Relaxed structures from a DFT study of an O vacancy near the interface of amorphous HfO2 on amorphous InGaZn4O7

They can include metastable forms and reference structures, such as a clean host or a free molecule. Learned potentials proposed many of the starting structures, and made any amorphous part.

A reaction's end (Ga11H2Hf40In11O156Zn44, charge +2), relaxed in r2SCAN:
264
Lattice="11 0 0 0 11 0 0 0 26.5684" pbc="T T T"
O 4.449 8.6 0.11
O 10.972 7.096 0.636
O 2.975 6.472 0.655
In 1.495 2.486 0.86
O 6.849 8.923 0.893
O 9.688 9.497 0.888
Zn 7.316 7.056 1.195
O 1.962 10.015 1.199
Zn 0.134 10.792 1.21
O 6.163 5.515 1.312
Zn 5.916 1.794 1.411
O 1.337 4.448 1.478
Zn 2.961 8.381 1.474
In 7.975 10.514 1.646
O 5.286 10.938 1.568
O 10.874 1.571 2.046
Zn 4.423 5.971 1.991
Zn 3.412 0.066 2.12
O 7.803 1.449 2.346
Zn 10.165 7.903 2.26
O 2.639 1.821 2.476
O 5.369 3.241 2.534
Zn 5.601 9.086 2.55
O 8.904 4.122 2.69
Zn 6.921 4.327 2.712
Ga 9.303 2.362 2.818
O 8.424 7.234 2.8
O 4.265 7.78 2.87
Zn 1.468 5.163 3.234
O 3.451 5.408 3.615
O 7.072 9.931 3.606
Zn 1.003 1.84 3.746
O 0.12 6.498 3.667
In 3.747 3.203 3.751
O 10.307 9.181 3.904
O 3.994 10.565 3.977
In 9.033 5.704 4.151
Zn 5.792 0.236 4.368
O 1.734 3.52 4.441
O 9.985 1.872 4.535
O 2.209 8.356 4.529
O 7.079 4.874 4.621
Ga 3.612 7.016 4.641
Zn 8.239 8.758 4.598
Ga 0.432 7.943 4.783
Zn 10.186 10.937 4.765
O 5.048 2.055 5.02
O 1.289 0.292 5.095
Ga 2.761 10.024 5.166
Zn 6.391 3.35 5.499
O 8.289 7.189 5.691
O 5.072 7.383 5.696
Zn 1.063 4.697 5.925
O 10.062 4.959 5.874
Zn 9.584 3.067 6.137
Zn 6.531 6.134 6.112
O 8.898 10.338 6.093
O 2.412 6.107 6.236
O 6.024 10.838 6.362
Ga 1.201 1.36 6.647
O 0.115 7.931 6.58
O 7.79 2.402 6.722
Zn 5.379 8.979 6.741
Zn 4.698 1.301 6.765
Ga 7.706 0.485 6.928
O 0.493 3.012 6.928
O 5.355 4.496 6.875
O 3.309 9.481 6.875
In 9.479 6.573 7.347
O 2.871 1.122 7.385
Zn 10.25 9.564 7.401
Zn 3.719 5.299 7.485
Zn 2.005 7.673 7.561
O 0.062 0.345 7.685
O 7.635 5.521 7.966
O 6.364 8.342 8.338
In 6.584 3.657 8.427
O 5.242 2.016 8.5
Ga 2.683 10.467 8.461
O 7.715 0.268 8.74
Zn 0.66 3.893 8.73
O 10.709 5.578 8.739
O 3.489 6.914 8.836
O 9.42 8.388 8.758
O 1.434 9.129 8.805
O 2.624 4.158 8.874
Zn 3.33 2.367 9.206
Ga 0.241 0.939 9.435
Zn 4.652 8.364 9.436
Zn 5.761 0.544 9.621
In 6.751 6.464 9.601
O 4.206 10.255 9.587
O 2.048 0.79 9.815
O 10.69 2.613 9.82
In 7.729 9.35 9.795
O 5.351 4.905 10.02
In 10.964 8.957 10.331
Zn 8.281 1.365 10.415
O 7.376 3.129 10.406
In 3.294 5.522 10.442
O 10.109 10.891 10.38
Ga 10.298 5.929 10.472
O 6.066 8.007 10.846
O 8.442 6.136 10.877
O 4.078 2.106 11.038
O 0.567 7.118 11.069
O 6.919 10.991 11.091
Zn 5.581 3.364 11.359
In 3.33 0 11.52
O 8.951 8.879 11.507
Zn 8.425 4.281 11.631
O 10.424 4.567 11.733
Zn 10.782 2.643 11.777
O 1.587 9.807 11.92
O 2.289 4.604 12.069
O 3.721 6.895 12.099
Zn 2.082 7.969 12.171
Zn 9.413 10.647 12.243
O 9.09 1.621 12.282
Zn 2.754 2.683 12.401
Zn 8.292 7.399 12.541
Ga 5.177 7.965 12.545
O 4.704 9.747 12.578
Zn 6.373 10.788 12.933
O 1.023 1.832 12.992
Zn 0.583 5.468 13.064
O 5.147 4.024 13.156
O 6.535 7.053 13.424
O 3.712 0.955 13.459
O 8.181 4.128 13.562
Zn 3.501 5.152 13.585
Zn 1.044 10.886 13.688
O 6.538 1.624 13.768
Ga 8.263 2.292 13.839
O 1.384 7.149 13.776
O 9.543 6.693 13.876
O 10.204 10.009 13.886
Zn 6.476 5.107 13.972
Zn 10.739 8.155 14.302
O 7.133 9.612 14.301
O 2.963 3.233 14.403
O 10.944 4.298 14.641
Zn 4.078 10.285 14.603
Hf 4.811 2.243 14.67
O 4.504 8.253 14.755
O 2.171 9.775 14.899
Hf 1.143 2.718 14.983
O 9.29 1.542 15.169
Hf 9.279 5.281 15.318
O 3.115 5.792 15.407
Hf 2.57 7.748 15.413
Hf 8.719 10.357 15.367
Hf 6.484 7.866 15.536
O 7.255 5.921 15.608
O 0.958 0.912 15.678
O 4.763 0.706 16.03
O 5.125 3.791 16.018
O 0.626 7.996 16.145
O 8.447 8.371 16.115
O 8.199 3.793 16.233
O 7.521 0.481 16.566
O 10.212 10.04 16.644
O 1.863 3.319 16.817
Hf 1.287 10.289 16.871
O 5.362 6.57 17.025
Hf 3.411 4.643 17.054
O 9.811 6.045 17.114
O 5.857 9.1 17.064
Hf 8.734 2.091 17.191
O 2.874 8.765 17.209
Hf 6.601 4.736 17.357
Hf 10.065 8.056 17.429
Hf 5.823 0.066 17.681
O 10.265 3.529 18.042
O 1.935 0.648 18.177
Hf 4.442 7.924 18.209
O 10.139 1.059 18.304
O 7.237 2.847 18.314
O 2.966 6.2 18.299
Hf 0.917 2.301 18.497
O 4.886 4.275 18.477
O 0.312 9.389 18.644
O 7.682 5.835 18.744
O 8.749 8.663 18.924
O 7.473 0.237 19.032
O 4.638 9.89 19.007
Hf 9.571 5.11 19.145
O 5.098 1.477 19.229
O 2.309 3.776 19.235
O 0.314 6.827 19.327
Hf 9.371 10.608 19.529
O 5.625 7.423 19.853
Hf 4.194 3.224 20.042
Hf 1.878 5.661 20.033
Hf 7.193 1.964 20.277
O 8.63 3.629 20.349
Hf 7.654 7.659 20.261
Hf 1.067 8.73 20.345
O 0.592 2.035 20.517
O 2.789 7.547 20.572
Hf 4.337 10.954 20.62
O 10.928 4.665 20.733
O 8.967 1.09 20.858
O 8.996 6.398 20.897
O 2.398 10.207 20.982
O 10.919 10.364 21.017
O 3.311 1.681 21.137
O 5.896 3.403 21.091
O 3.548 4.949 21.227
O 8.395 9.505 21.316
O 6.147 0.517 21.448
Hf 9.953 2.74 21.562
Hf 4.684 7.391 21.689
Hf 1.573 0.856 21.872
O 4.77 9.42 21.935
O 0.017 7.953 22.003
O 6.778 7.977 22.18
O 1.393 5.892 22.372
Hf 10.246 5.854 22.376
O 7.88 2.56 22.67
O 5.775 5.902 22.651
Hf 6.641 10.045 22.72
Hf 9.885 9.965 22.755
Hf 6.528 4.061 22.926
O 10.807 1.157 22.975
O 1.764 3.03 22.972
Hf 2.881 4.585 23.13
O 10.325 3.927 23.208
O 8.354 5.57 23.406
O 3.53 7.32 23.364
Hf 1.466 7.669 23.545
O 4.625 3.486 23.607
O 8.317 10.953 23.572
O 0.733 9.664 23.728
O 2.554 0.651 23.754
O 8.96 8.458 24.005
Hf 7.086 7.051 24.066
O 5.755 0.574 24.23
Hf 0.44 2.453 24.545
O 6.149 8.89 24.512
O 10.967 6.767 24.593
Hf 7.728 1.541 24.677
Hf 4.113 1.863 24.809
O 7.195 3.633 24.924
Zn 9.133 4.22 24.884
O 2.464 5.633 24.86
O 9.504 2.136 25.174
O 5.635 6.119 25.22
O 2.26 8.41 25.285
Hf 2.027 10.449 25.303
Hf 3.93 7.125 25.471
O 2.369 2.777 25.55
O 10.994 4.127 25.742
Hf 9.674 7.934 25.802
O 3.803 0.123 25.934
O 0.727 0.821 26.04
O 8.183 6.751 25.953
H 0.163 9.511 25.954
Hf 5.654 10.157 26.087
H 0.647 8.957 26.158
O 7.334 0.388 26.335
O 5.178 2.592 26.319
Zn 5.951 4.401 26.262
Hf 1.119 5.638 26.445

A reaction's end (Ga11H2Hf40In11O156Zn44, charge +2), relaxed in HSE06:
264
Lattice="11 0 0 0 11 0 0 0 26.5684" pbc="T T T"
O 4.396 8.641 0.051
O 2.955 6.485 0.636
O 10.944 7.089 0.578
In 1.46 2.531 0.869
O 6.774 8.945 0.902
O 9.717 9.478 0.882
Zn 7.332 7.082 1.139
O 1.938 10.04 1.136
Zn 0.132 10.784 1.116
O 6.159 5.536 1.308
Zn 5.915 1.8 1.416
Zn 2.896 8.392 1.406
O 1.299 4.489 1.462
O 5.203 10.973 1.483
In 7.97 10.48 1.602
O 10.831 1.584 1.995
Zn 4.415 6.018 1.975
Zn 3.355 0.095 2.101
Zn 10.157 7.873 2.225
O 7.824 1.426 2.255
O 2.6 1.851 2.474
Zn 5.537 9.141 2.522
O 5.362 3.233 2.553
O 8.873 4.115 2.699
Zn 6.888 4.362 2.718
Ga 9.278 2.36 2.805
O 8.411 7.236 2.795
O 4.202 7.823 2.835
Zn 1.466 5.187 3.216
O 3.45 5.429 3.605
O 7.041 9.953 3.573
Zn 0.972 1.861 3.737
In 3.728 3.217 3.739
O 0.101 6.509 3.661
O 10.278 9.179 3.904
O 3.963 10.575 3.954
In 9.015 5.701 4.146
Zn 5.755 0.231 4.392
O 1.724 3.544 4.42
O 9.972 1.873 4.506
Zn 8.217 8.712 4.498
O 7.066 4.876 4.625
Ga 3.598 7.046 4.612
O 2.179 8.364 4.554
Ga 0.4 7.949 4.782
Zn 10.16 10.935 4.757
O 5.008 2.08 5.028
O 1.277 0.311 5.092
Ga 2.74 10.036 5.159
Zn 6.364 3.364 5.521
O 8.274 7.188 5.678
O 5.056 7.409 5.663
Zn 1.044 4.694 5.916
O 10.041 4.961 5.861
Zn 9.57 3.066 6.124
Zn 6.507 6.149 6.092
O 8.881 10.379 6.096
O 2.39 6.103 6.248
O 6.005 10.856 6.367
O 0.08 7.929 6.577
Ga 1.189 1.352 6.657
O 7.775 2.41 6.723
Zn 4.675 1.321 6.774
Zn 5.357 8.985 6.753
Ga 7.684 0.501 6.934
O 0.476 3.003 6.92
O 5.351 4.52 6.896
O 3.301 9.511 6.865
In 9.456 6.567 7.335
O 2.854 1.127 7.397
Zn 10.195 9.565 7.378
Zn 3.697 5.303 7.499
Zn 1.981 7.66 7.563
O 0.08 0.318 7.698
O 7.626 5.527 7.991
In 6.566 3.676 8.442
O 6.341 8.343 8.354
O 5.239 2.033 8.505
Ga 2.672 10.463 8.466
O 7.697 0.261 8.741
Zn 0.642 3.892 8.729
O 10.676 5.575 8.737
O 9.39 8.389 8.747
O 1.446 9.11 8.818
O 2.61 4.156 8.899
O 3.478 6.902 8.854
Zn 3.318 2.361 9.219
Ga 0.248 0.923 9.441
Zn 4.636 8.355 9.459
Zn 5.746 0.537 9.608
In 6.748 6.464 9.615
O 4.194 10.252 9.593
O 2.049 0.776 9.821
O 10.705 2.594 9.825
In 7.707 9.349 9.795
O 5.35 4.91 10.033
In 10.934 8.942 10.285
Zn 8.257 1.363 10.426
O 7.365 3.132 10.408
O 10.119 10.871 10.378
In 3.301 5.515 10.454
Ga 10.28 5.927 10.471
O 8.431 6.123 10.884
O 6.066 7.996 10.851
O 4.069 2.092 11.048
O 0.526 7.136 11.063
O 6.909 10.987 11.085
Zn 5.568 3.354 11.365
O 8.929 8.871 11.486
In 3.331 10.991 11.528
Zn 8.43 4.273 11.638
O 10.428 4.565 11.724
Zn 10.782 2.634 11.781
O 1.6 9.827 11.94
O 2.308 4.606 12.086
O 3.706 6.92 12.067
Zn 2.054 7.973 12.158
Zn 9.421 10.626 12.229
O 9.089 1.611 12.282
Zn 2.759 2.679 12.423
Zn 8.289 7.393 12.543
Ga 5.166 7.958 12.545
O 4.702 9.741 12.585
Zn 6.364 10.786 12.929
O 1.026 1.852 13.012
Zn 0.572 5.455 13.074
O 5.15 4.015 13.17
O 6.522 7.044 13.427
O 3.731 0.954 13.463
O 8.188 4.113 13.572
Zn 3.5 5.129 13.611
Zn 1.04 10.887 13.697
O 6.547 1.615 13.777
Ga 8.268 2.28 13.84
O 1.381 7.144 13.77
O 9.534 6.683 13.889
O 10.194 10.001 13.881
Zn 6.49 5.095 13.979
Zn 10.734 8.146 14.304
O 7.139 9.604 14.298
O 2.974 3.219 14.437
Zn 4.066 10.276 14.61
Hf 4.822 2.235 14.679
O 10.946 4.293 14.662
O 4.494 8.234 14.757
O 2.166 9.765 14.917
Hf 1.151 2.717 15.008
O 9.279 1.538 15.18
Hf 9.28 5.277 15.341
O 3.109 5.784 15.426
Hf 2.555 7.737 15.411
Hf 8.718 10.351 15.366
Hf 6.483 7.857 15.521
O 7.26 5.912 15.619
O 0.955 0.905 15.666
O 4.774 0.701 16.034
O 5.143 3.788 16.032
O 0.616 7.977 16.146
O 8.446 8.367 16.111
O 8.21 3.793 16.263
O 7.53 0.473 16.573
O 10.216 10.028 16.628
O 1.859 3.32 16.849
Hf 1.281 10.283 16.871
O 5.368 6.549 17.03
O 5.857 9.091 17.038
Hf 3.417 4.636 17.075
O 9.806 6.039 17.145
Hf 8.746 2.077 17.204
O 2.865 8.746 17.209
Hf 6.595 4.72 17.366
Hf 10.05 8.058 17.42
Hf 5.835 0.053 17.674
O 10.268 3.506 18.079
O 1.933 0.652 18.153
Hf 4.447 7.921 18.186
O 10.143 1.039 18.315
O 7.253 2.843 18.327
O 2.973 6.183 18.315
Hf 0.923 2.285 18.531
O 4.884 4.234 18.494
O 0.293 9.379 18.641
O 7.682 5.836 18.782
O 8.745 8.651 18.93
O 7.478 0.232 19.031
O 4.676 9.876 18.984
O 5.099 1.47 19.24
Hf 9.567 5.079 19.185
O 2.315 3.748 19.285
O 0.338 6.827 19.38
Hf 9.365 10.596 19.557
O 5.621 7.407 19.828
Hf 4.191 3.198 20.078
Hf 1.891 5.65 20.061
Hf 7.66 7.593 20.223
Hf 7.197 1.956 20.273
Hf 1.049 8.703 20.334
O 8.624 3.626 20.393
O 0.617 1.973 20.554
O 2.78 7.551 20.593
Hf 4.354 10.942 20.597
O 8.969 1.104 20.844
O 10.935 4.636 20.755
O 2.411 10.194 20.805
O 9.02 6.377 20.912
O 10.896 10.324 21.043
O 5.907 3.379 21.121
O 3.311 1.625 21.186
O 3.621 5.014 21.178
O 8.414 9.497 21.335
O 6.173 0.487 21.433
Hf 9.983 2.711 21.572
Hf 4.7 7.377 21.653
Hf 1.553 0.698 21.866
O 4.776 9.408 21.916
O 10.98 7.944 22.038
O 6.77 7.92 22.121
O 1.43 5.923 22.321
Hf 10.268 5.858 22.402
Hf 6.698 9.976 22.637
O 7.896 2.522 22.715
O 5.72 5.884 22.686
Hf 9.925 9.854 22.832
Hf 6.582 4.084 22.928
O 10.829 1.199 22.987
O 1.859 3.268 23.008
Hf 3.047 4.739 23.121
O 10.335 3.897 23.235
O 1.188 9.761 23.306
O 8.314 5.513 23.396
O 3.553 7.316 23.365
Hf 1.519 7.694 23.483
O 4.685 3.506 23.639
O 8.326 10.903 23.56
O 2.36 0.936 23.828
O 8.915 8.307 23.843
Hf 7.126 7.078 24.085
O 5.759 0.632 24.218
Hf 0.643 2.511 24.442
O 10.975 6.755 24.507
O 6.167 8.918 24.462
Hf 7.608 1.476 24.583
Hf 4.07 1.921 24.827
O 7.253 3.603 24.949
Zn 9.159 4.222 24.876
O 2.467 5.672 24.85
H 10.548 9.782 24.977
Hf 1.911 10.454 25.224
O 9.52 2.043 25.251
O 5.617 6.155 25.255
O 2.081 8.401 25.311
Hf 3.906 7.148 25.464
O 2.429 2.882 25.631
O 3.745 0.061 25.745
O 0 4.082 25.737
Hf 9.814 8.057 25.715
O 8.206 6.952 25.92
O 0.752 0.913 26.047
Hf 5.622 10.17 26.049
H 9.71 1.804 26.16
Zn 5.957 4.41 26.246
O 7.352 0.353 26.286
O 5.196 2.586 26.315
Hf 1.105 5.648 26.405

A reaction's end (Ga11H2Hf40In11O156Zn44, charge +2), relaxed in HSE06:
264
Lattice="11 0 0 0 11 0 0 0 26.5684" pbc="T T T"
O 4.447 8.574 0.063
O 0.001 7.127 0.51
O 2.989 6.429 0.599
In 1.457 2.517 0.859
O 6.825 8.946 0.918
O 9.774 9.489 0.94
Zn 7.405 7.072 1.084
O 1.953 9.992 1.148
Zn 0.121 10.816 1.234
O 6.199 5.538 1.293
Zn 5.954 1.754 1.375
Zn 2.953 8.342 1.413
O 1.321 4.469 1.464
O 5.234 10.925 1.551
In 7.992 10.48 1.666
Zn 4.458 6.004 1.973
Zn 3.389 0.081 2.132
O 10.887 1.587 2.088
Zn 10.186 7.863 2.188
O 7.842 1.398 2.369
O 2.634 1.843 2.447
O 5.41 3.209 2.505
Zn 5.587 9.089 2.544
O 8.911 4.105 2.699
Zn 6.928 4.347 2.698
Ga 9.308 2.352 2.841
O 8.455 7.212 2.763
O 4.225 7.797 2.846
Zn 1.499 5.174 3.218
O 3.487 5.409 3.593
O 0.139 6.513 3.636
O 7.058 9.915 3.609
In 3.775 3.204 3.701
Zn 1.019 1.861 3.763
O 10.293 9.188 3.922
O 3.972 10.581 3.987
In 9.043 5.701 4.131
Zn 5.78 0.228 4.378
O 1.773 3.537 4.423
Zn 8.268 8.731 4.546
O 9.991 1.88 4.556
O 7.09 4.873 4.61
Ga 3.606 7.016 4.634
O 2.201 8.359 4.552
Ga 0.419 7.948 4.772
Zn 10.183 10.945 4.783
O 5.041 2.083 5.013
O 1.295 0.306 5.106
Ga 2.752 10.025 5.178
Zn 6.395 3.363 5.513
O 8.3 7.177 5.675
O 5.076 7.403 5.664
Zn 1.078 4.688 5.91
O 10.075 4.968 5.852
Zn 9.59 3.077 6.139
Zn 6.531 6.144 6.078
O 8.895 10.366 6.11
O 2.43 6.104 6.223
O 6.019 10.859 6.367
O 0.108 7.923 6.572
Ga 1.205 1.359 6.663
O 7.79 2.414 6.738
Zn 5.379 8.985 6.741
Zn 4.691 1.329 6.76
Ga 7.698 0.501 6.938
O 0.507 3.015 6.928
O 5.375 4.52 6.89
O 3.307 9.487 6.882
In 9.48 6.564 7.332
O 2.873 1.117 7.394
Zn 10.23 9.561 7.389
Zn 3.723 5.305 7.497
Zn 2.007 7.678 7.551
O 0.082 0.334 7.698
O 7.649 5.524 7.988
O 6.356 8.346 8.348
In 6.585 3.673 8.435
O 5.248 2.034 8.499
Ga 2.681 10.466 8.471
O 7.704 0.264 8.745
Zn 0.661 3.9 8.735
O 10.692 5.579 8.742
O 3.484 6.909 8.846
O 9.407 8.388 8.751
O 1.439 9.124 8.815
O 2.629 4.162 8.892
Zn 3.333 2.366 9.214
Ga 0.253 0.93 9.444
Zn 4.648 8.361 9.445
Zn 5.752 0.537 9.603
In 6.759 6.467 9.602
O 4.2 10.254 9.597
O 2.056 0.784 9.819
O 10.718 2.603 9.827
In 7.72 9.353 9.792
O 5.356 4.92 10.026
In 10.942 8.951 10.298
Zn 8.253 1.37 10.429
O 7.368 3.14 10.407
In 3.307 5.522 10.448
O 10.124 10.88 10.383
Ga 10.283 5.935 10.471
O 6.072 7.997 10.841
O 8.434 6.135 10.883
O 4.072 2.103 11.048
O 0.528 7.141 11.071
O 6.91 10.989 11.085
Zn 5.569 3.367 11.362
In 3.332 -0.001 11.528
O 8.932 8.88 11.49
Zn 8.427 4.286 11.638
O 10.424 4.574 11.727
Zn 10.777 2.644 11.781
O 1.599 9.83 11.938
O 2.301 4.617 12.076
O 3.708 6.924 12.068
Zn 2.058 7.978 12.165
Zn 9.413 10.638 12.23
O 9.084 1.624 12.282
Zn 2.757 2.692 12.415
Zn 8.284 7.401 12.545
Ga 5.171 7.967 12.525
O 4.696 9.742 12.581
Zn 6.353 10.797 12.928
O 1.023 1.849 13.007
Zn 0.56 5.478 13.076
O 5.144 4.032 13.166
O 6.512 7.062 13.431
O 3.724 0.957 13.461
O 8.177 4.13 13.57
Zn 3.493 5.146 13.6
Zn 1.035 10.888 13.691
O 6.534 1.631 13.769
Ga 8.255 2.296 13.835
O 1.374 7.164 13.778
O 9.531 6.694 13.891
O 10.186 10.018 13.885
Zn 6.481 5.111 13.982
Zn 10.724 8.162 14.309
O 7.121 9.623 14.303
O 2.965 3.228 14.425
Zn 4.058 10.289 14.618
Hf 4.812 2.246 14.677
O 10.934 4.306 14.658
O 4.478 8.262 14.78
O 2.152 9.79 14.93
Hf 1.136 2.726 14.988
O 9.261 1.551 15.176
Hf 9.272 5.292 15.347
O 3.098 5.803 15.414
Hf 2.546 7.758 15.424
Hf 8.701 10.373 15.366
Hf 6.465 7.877 15.53
O 7.252 5.934 15.62
O 0.936 0.934 15.699
O 4.759 0.715 16.036
O 5.13 3.8 16.027
O 8.432 8.385 16.106
O 0.604 8.004 16.15
O 8.19 3.81 16.255
O 7.505 0.49 16.568
O 10.194 10.048 16.635
O 1.843 3.337 16.823
Hf 1.261 10.298 16.882
O 5.355 6.566 17.029
Hf 3.403 4.648 17.054
O 9.799 6.059 17.149
O 5.842 9.098 17.064
Hf 8.715 2.095 17.201
O 2.843 8.758 17.23
Hf 6.587 4.746 17.366
Hf 10.029 8.078 17.42
Hf 5.815 0.06 17.682
O 10.241 3.534 18.064
O 1.915 0.651 18.19
Hf 4.43 7.921 18.207
O 10.119 1.062 18.302
O 7.228 2.859 18.326
O 2.955 6.188 18.3
Hf 0.899 2.308 18.486
O 4.876 4.274 18.479
O 0.27 9.403 18.651
O 7.672 5.846 18.791
O 8.724 8.662 18.916
O 7.463 0.238 19.023
O 4.626 9.886 19.001
O 5.088 1.468 19.229
O 2.301 3.763 19.24
Hf 9.547 5.092 19.192
O 0.353 6.863 19.41
Hf 9.361 10.601 19.536
O 5.615 7.417 19.836
Hf 4.191 3.215 20.038
Hf 1.876 5.655 20.046
Hf 7.647 7.63 20.243
Hf 7.17 1.952 20.277
Hf 1.107 8.738 20.328
O 8.599 3.632 20.381
O 0.56 2.039 20.505
O 2.814 7.532 20.562
Hf 4.332 10.944 20.618
O 8.946 1.091 20.841
O 10.9 4.652 20.75
O 9.034 6.435 20.939
O 2.396 10.225 20.994
O 10.909 10.346 21.04
O 5.881 3.382 21.103
O 3.328 1.675 21.162
O 3.528 4.902 21.241
O 8.371 9.503 21.289
O 6.133 0.501 21.442
Hf 9.927 2.717 21.566
Hf 4.696 7.366 21.678
Hf 1.56 0.89 21.85
O 4.752 9.407 21.925
O 6.742 7.955 22.137
O 0.202 8.088 22.09
O 1.385 5.841 22.353
Hf 10.211 5.811 22.45
O 5.773 5.871 22.623
O 7.851 2.514 22.685
Hf 6.619 10.002 22.686
Hf 9.857 9.876 22.751
Hf 6.516 4.044 22.946
O 10.778 1.103 22.955
O 1.758 2.928 22.964
Hf 2.862 4.5 23.117
O 10.328 3.887 23.211
O 8.297 5.427 23.41
O 3.55 7.306 23.358
O 4.595 3.454 23.621
Hf 1.497 7.541 23.571
O 8.291 10.863 23.582
O 8.957 8.176 23.682
O 2.293 0.481 23.809
Hf 7.164 7.047 24.038
O 5.735 0.557 24.241
O 0.146 9.443 24.434
O 10.956 6.594 24.499
O 6.2 8.891 24.5
Hf 7.699 1.507 24.647
Hf 0.434 2.335 24.55
Hf 4.079 1.828 24.845
O 2.441 5.634 24.801
Zn 9.137 4.121 24.895
O 7.173 3.564 24.953
O 9.488 2.068 25.149
O 5.67 6.099 25.213
H 8.459 9.601 25.162
O 2.242 8.372 25.26
Hf 3.963 7.088 25.44
O 2.354 2.745 25.535
Hf 1.937 10.371 25.468
Hf 9.897 8.08 25.601
O 0.007 4.037 25.757
O 3.767 0.076 25.902
O 8.275 6.983 25.868
H 8.686 9.799 25.854
O 0.703 0.851 26.132
Hf 5.638 10.144 26.087
O 5.107 2.587 26.316
Zn 5.934 4.386 26.265
O 7.273 0.449 26.383
Hf 1.104 5.606 26.402
